Relaxed surfaces of TaSi3NbGe (P4mm)

Miller indices refer to the conventional cell with roughly a = 3.3 Å, c = 8.2 Å. A slab's termination, or an adsorbate's site, needn't be the most stable one. Unless it was free, the lattice is the bulk crystal's, which may come from another functional.

A (001) slab (2 Ge, 2 Nb, 6 Si and 2 Ta atoms), relaxed in PBEsol with the first 4 atoms held:
12
Lattice="3.2802 0 0 0 3.2802 0 0 0 29.9937" pbc="T T F"
Nb 1.64 1.64 12.87
Ge 0 0 14.288
Si 1.64 1.64 15.705
Ta 0 0 17.052
Si 1.64 1.64 7.716
Ta 0 0 8.818
Si 1.64 1.64 10.22
Si 0 0 11.503
Si 1.64 1.64 18.413
Si 0 0 19.722
Nb 1.64 1.64 21.098
Ge 0 0 22.339

A (101) slab (5 Ge, 5 Nb, 15 Si and 5 Ta atoms), relaxed in PBEsol with the first 10 atoms held:
30
Lattice="3.2802 0 0 0 8.8832 0 0 0 29.141" pbc="T T F"
Si 0 0.081 12.514
Si 1.64 4.604 12.546
Ge 0 2.681 13.547
Si 1.64 7.129 13.549
Nb 1.64 0.757 14.547
Ta 0 5.249 14.567
Si 1.64 3.392 15.594
Si 0 7.753 15.562
Ge 0 1.47 16.595
Si 1.64 5.917 16.598
Ge 0 5.116 7.55
Si 1.64 0.632 7.725
Nb 1.64 3.146 8.456
Ta 0 7.62 8.5
Si 0 1.318 9.455
Si 1.64 5.812 9.452
Ge 0 3.901 10.493
Si 1.64 8.349 10.508
Nb 1.64 1.971 11.499
Ta 0 6.464 11.504
Ta 0 4.034 17.62
Nb 1.64 8.424 17.604
Si 1.64 2.17 18.644
Si 0 6.535 18.616
Ge 0 0.246 19.669
Si 1.64 4.693 19.655
Ta 0 2.876 20.632
Nb 1.64 7.268 20.649
Si 0 5.367 21.4
Si 1.64 0.956 21.484

A (102) slab (5 Ge, 5 Nb, 15 Si and 5 Ta atoms), relaxed in PBEsol with the first 11 atoms held:
30
Lattice="3.2802 0 0 0 10.5447 0 0 0 27.2798" pbc="T T F"
Ge 0 2.259 11.298
Nb 1.64 0.127 11.699
Si 0 8.572 12.126
Si 1.64 6.516 12.586
Ta 0 4.422 13.017
Si 1.64 2.348 13.464
Ge 0 0.218 13.866
Nb 1.64 8.631 14.267
Si 0 6.532 14.694
Si 1.64 4.475 15.154
Ta 0 2.381 15.585
Si 1.64 10.498 7.64
Ta 0 8.467 7.971
Si 1.64 6.485 8.391
Ge 0 4.276 8.779
Nb 1.64 2.138 9.125
Si 0 0.085 9.526
Si 1.64 8.561 10.046
Ta 0 6.459 10.432
Si 1.64 4.391 10.885
Si 1.64 0.304 16.032
Ge 0 8.705 16.421
Nb 1.64 6.586 16.873
Si 0 4.492 17.257
Si 1.64 2.415 17.745
Ta 0 0.363 18.145
Si 1.64 8.795 18.438
Ge 0 6.686 19.047
Nb 1.64 4.559 19.336
Si 0 2.531 19.624

A (110) slab (5 Ge, 5 Nb, 15 Si and 5 Ta atoms), relaxed in PBEsol:
30
Lattice="4.6389 0 0 0 8.2554 0 0 0 24.1778" pbc="T T F"
Ge 2.319 5.453 7.348
Si 0 7.045 7.424
Nb 0 4.012 7.455
Ta 2.319 0.016 7.557
Si 0 1.353 7.559
Si 2.319 2.656 7.581
Nb 2.319 4.085 9.745
Ge 0 5.474 9.71
Si 2.319 1.359 9.81
Si 0 2.715 9.774
Si 2.319 6.915 9.758
Ta 0 8.25 9.797
Si 0 1.385 12.089
Si 2.319 2.714 12.089
Nb 0 4.079 12.089
Ge 2.319 5.478 12.089
Si 0 6.884 12.089
Ta 2.319 8.25 12.089
Si 2.319 1.359 14.368
Si 0 2.715 14.404
Nb 2.319 4.085 14.433
Si 2.319 6.915 14.42
Ta 0 8.25 14.38
Ge 0 5.474 14.468
Ta 2.319 0.016 16.621
Si 0 1.353 16.619
Si 2.319 2.656 16.597
Nb 0 4.012 16.723
Ge 2.319 5.453 16.829
Si 0 7.045 16.754
